Relaxed structures: P31c Si3N4(10-10) on R-3m SnSb2Te4(0001)

3 cells of Si3N4(10-10) on 8 of SnSb2Te4(0001), with [1-210] along [10-10]; the film is strained by +2.9% and −3.1% in the plane and +0.2% along its normal. The learned potential PET-MAD placed the film on the substrate, for up to three pairs of terminations. DFT then relaxed up to 6 Å on each side of the interface, with the rest of the substrate held and the rest of the film rigid, and the same atoms of each slab alone.

The strained slab of P31c Si3N4(10-10) alone (144 N and 108 Si atoms), relaxed in r2SCAN+rVV10:
252
Lattice="0 7.5049 0 -17.3317 0 0 0 0 33.6" pbc="T T F"
N -14.066 1.666 6.588
N -8.289 1.666 6.589
N -2.511 1.665 6.588
N -14.784 6.403 6.711
N -9.006 6.403 6.711
N -3.229 6.403 6.711
N -16.157 3.797 7.148
N -10.38 3.797 7.148
N -4.602 3.796 7.149
Si -13.931 0.153 7.265
Si -8.154 0.153 7.265
Si -2.377 0.152 7.265
Si -15.152 2.493 7.452
Si -9.375 2.493 7.452
Si -3.597 2.493 7.452
Si -15.092 5.182 7.765
Si -9.316 5.182 7.765
Si -3.538 5.182 7.765
Si -11.775 4.205 8.383
Si -5.997 4.205 8.382
Si -0.22 4.205 8.382
N -13.419 4.92 8.646
N -7.641 4.92 8.645
N -1.864 4.92 8.646
N -13.119 0.146 8.81
N -7.342 0.147 8.811
N -1.564 0.146 8.811
N -16.39 5.375 8.937
N -10.614 5.375 8.937
N -4.835 5.375 8.937
N -14.884 2.264 9.132
N -9.106 2.264 9.132
N -3.329 2.264 9.132
N -11.895 2.728 9.309
N -6.117 2.729 9.308
N -0.34 2.728 9.309
Si -13.283 1.698 9.595
Si -7.505 1.699 9.595
Si -1.728 1.698 9.595
Si -13.27 6.241 9.874
Si -7.493 6.241 9.874
Si -1.716 6.241 9.874
Si -16.181 2.565 10.217
Si -10.403 2.565 10.216
Si -4.626 2.565 10.217
Si -16.175 5.519 10.598
Si -10.398 5.519 10.598
Si -4.62 5.519 10.598
N -14.768 6.504 10.82
N -8.991 6.504 10.82
N -3.213 6.503 10.82
N -11.996 6.041 11.11
N -6.219 6.042 11.11
N -0.442 6.041 11.11
N -15.886 3.923 11.211
N -10.109 3.922 11.211
N -4.332 3.923 11.211
N -13.455 1.345 11.284
N -7.678 1.345 11.284
N -1.901 1.345 11.284
N -16.362 1.306 11.363
N -10.585 1.307 11.363
N -4.807 1.306 11.363
Si -14.892 0.457 11.743
Si -9.115 0.457 11.743
Si -3.337 0.456 11.743
Si -12.057 1.412 12.294
Si -6.28 1.412 12.294
Si -0.503 1.412 12.294
Si -16.176 3.668 12.886
Si -10.399 3.668 12.886
Si -4.621 3.668 12.886
Si -12.089 6.054 12.866
Si -6.311 6.054 12.866
Si -0.534 6.054 12.866
N -11.965 2.917 13.133
N -6.188 2.917 13.133
N -0.411 2.917 13.133
N -14.976 0.164 13.441
N -12.085 0.159 13.44
N -9.198 0.164 13.441
N -6.307 0.159 13.44
N -3.421 0.164 13.441
N -0.53 0.159 13.44
N -16.401 5.289 13.427
N -10.624 5.289 13.427
N -4.847 5.289 13.427
N -13.515 5.287 13.457
N -7.738 5.287 13.457
N -1.961 5.287 13.457
N -14.855 2.92 13.748
N -9.077 2.92 13.748
N -3.3 2.92 13.748
Si -13.285 3.666 13.995
Si -7.508 3.666 13.995
Si -1.73 3.666 13.995
Si -14.977 6.058 14.016
Si -9.2 6.058 14.016
Si -3.423 6.058 14.016
Si -14.982 1.425 14.595
Si -9.204 1.425 14.595
Si -3.427 1.425 14.595
Si -12.087 0.476 15.132
Si -6.309 0.476 15.132
Si -0.532 0.476 15.132
N -16.409 1.339 15.57
N -13.526 1.327 15.56
N -10.632 1.339 15.57
N -7.749 1.327 15.56
N -4.855 1.339 15.57
N -1.971 1.327 15.56
N -12.963 3.894 15.682
N -7.185 3.894 15.682
N -1.408 3.894 15.682
N -14.876 6.003 15.753
N -9.098 6.003 15.753
N -3.321 6.003 15.753
N -11.972 6.53 16.066
N -6.194 6.53 16.066
N -0.417 6.53 16.066
Si -13.309 5.446 16.337
Si -7.531 5.446 16.337
Si -1.754 5.446 16.337
Si -13.306 2.578 16.742
Si -7.529 2.578 16.742
Si -1.752 2.578 16.742
Si -16.193 6.329 16.856
Si -10.416 6.329 16.856
Si -4.639 6.329 16.856
Si -16.2 1.693 17.261
Si -10.423 1.693 17.261
Si -4.646 1.693 17.261
N -14.864 2.777 17.532
N -9.086 2.777 17.532
N -3.309 2.777 17.532
N -11.989 2.248 17.846
N -6.212 2.248 17.846
N -0.434 2.248 17.846
N -15.85 0.14 17.916
N -10.073 0.14 17.916
N -4.296 0.14 17.916
N -16.412 5.081 18.042
N -13.518 5.091 18.028
N -10.635 5.081 18.042
N -7.74 5.091 18.028
N -4.858 5.081 18.042
N -1.963 5.091 18.028
Si -14.973 4.227 18.466
Si -9.195 4.227 18.466
Si -3.418 4.227 18.466
Si -12.092 5.175 19.005
Si -6.315 5.175 19.005
Si -0.538 5.175 19.005
Si -12.089 2.301 19.583
Si -6.311 2.301 19.583
Si -0.534 2.301 19.583
Si -16.176 7.42 19.604
Si -10.399 7.42 19.604
Si -4.621 7.42 19.604
N -11.965 6.67 19.85
N -6.188 6.67 19.85
N -0.411 6.67 19.85
N -16.401 1.536 20.144
N -10.624 1.536 20.144
N -4.847 1.536 20.144
N -13.515 1.535 20.175
N -7.738 1.535 20.175
N -1.961 1.535 20.175
N -14.976 3.916 20.159
N -12.085 3.912 20.158
N -9.198 3.916 20.159
N -6.307 3.912 20.158
N -3.421 3.916 20.159
N -0.53 3.912 20.158
N -14.855 6.672 20.466
N -9.077 6.672 20.466
N -3.3 6.672 20.466
Si -14.977 2.306 20.734
Si -9.2 2.306 20.734
Si -3.423 2.306 20.734
Si -13.285 7.419 20.712
Si -7.508 7.419 20.712
Si -1.73 7.419 20.712
Si -14.982 5.177 21.313
Si -9.204 5.177 21.313
Si -3.427 5.177 21.313
Si -12.029 4.205 21.854
Si -6.252 4.205 21.854
Si -0.475 4.205 21.854
N -13.497 5.059 22.232
N -7.72 5.059 22.232
N -1.943 5.059 22.232
N -16.375 5.104 22.314
N -10.597 5.104 22.314
N -4.82 5.104 22.314
N -12.993 0.168 22.386
N -7.215 0.168 22.386
N -1.438 0.168 22.386
N -14.895 2.286 22.485
N -9.118 2.286 22.485
N -3.341 2.286 22.485
N -11.894 2.751 22.777
N -6.117 2.751 22.777
N -0.34 2.751 22.777
Si -13.299 1.763 22.998
Si -7.522 1.763 22.998
Si -1.744 1.763 22.998
Si -13.31 6.315 23.376
Si -7.532 6.315 23.376
Si -1.755 6.315 23.376
Si -16.172 2.489 23.722
Si -10.395 2.489 23.722
Si -4.618 2.489 23.722
Si -16.192 5.452 24.005
Si -10.414 5.452 24.005
Si -4.637 5.452 24.005
N -14.804 6.489 24.269
N -9.027 6.489 24.269
N -3.25 6.489 24.269
N -12.02 6.006 24.464
N -6.243 6.006 24.464
N -0.465 6.006 24.464
N -13.523 1.616 24.657
N -7.746 1.616 24.657
N -1.969 1.616 24.657
N -16.013 3.899 24.776
N -10.235 3.899 24.776
N -4.458 3.899 24.776
N -16.332 1.167 24.943
N -10.554 1.167 24.943
N -4.777 1.167 24.943
Si -14.692 0.453 25.199
Si -8.915 0.453 25.199
Si -3.137 0.453 25.199
Si -12.231 1.431 25.834
Si -6.454 1.431 25.834
Si -0.677 1.431 25.834
Si -12.27 6.25 26.146
Si -6.493 6.25 26.146
Si -0.716 6.25 26.146
Si -16.818 3.915 26.329
Si -11.04 3.915 26.329
Si -5.263 3.915 26.329
N -13.282 0.045 26.456
N -7.505 0.045 26.456
N -1.727 0.045 26.456
N -11.937 2.68 26.855
N -6.159 2.68 26.855
N -0.382 2.68 26.855
N -16.938 5.439 27
N -11.161 5.439 27
N -5.383 5.439 27
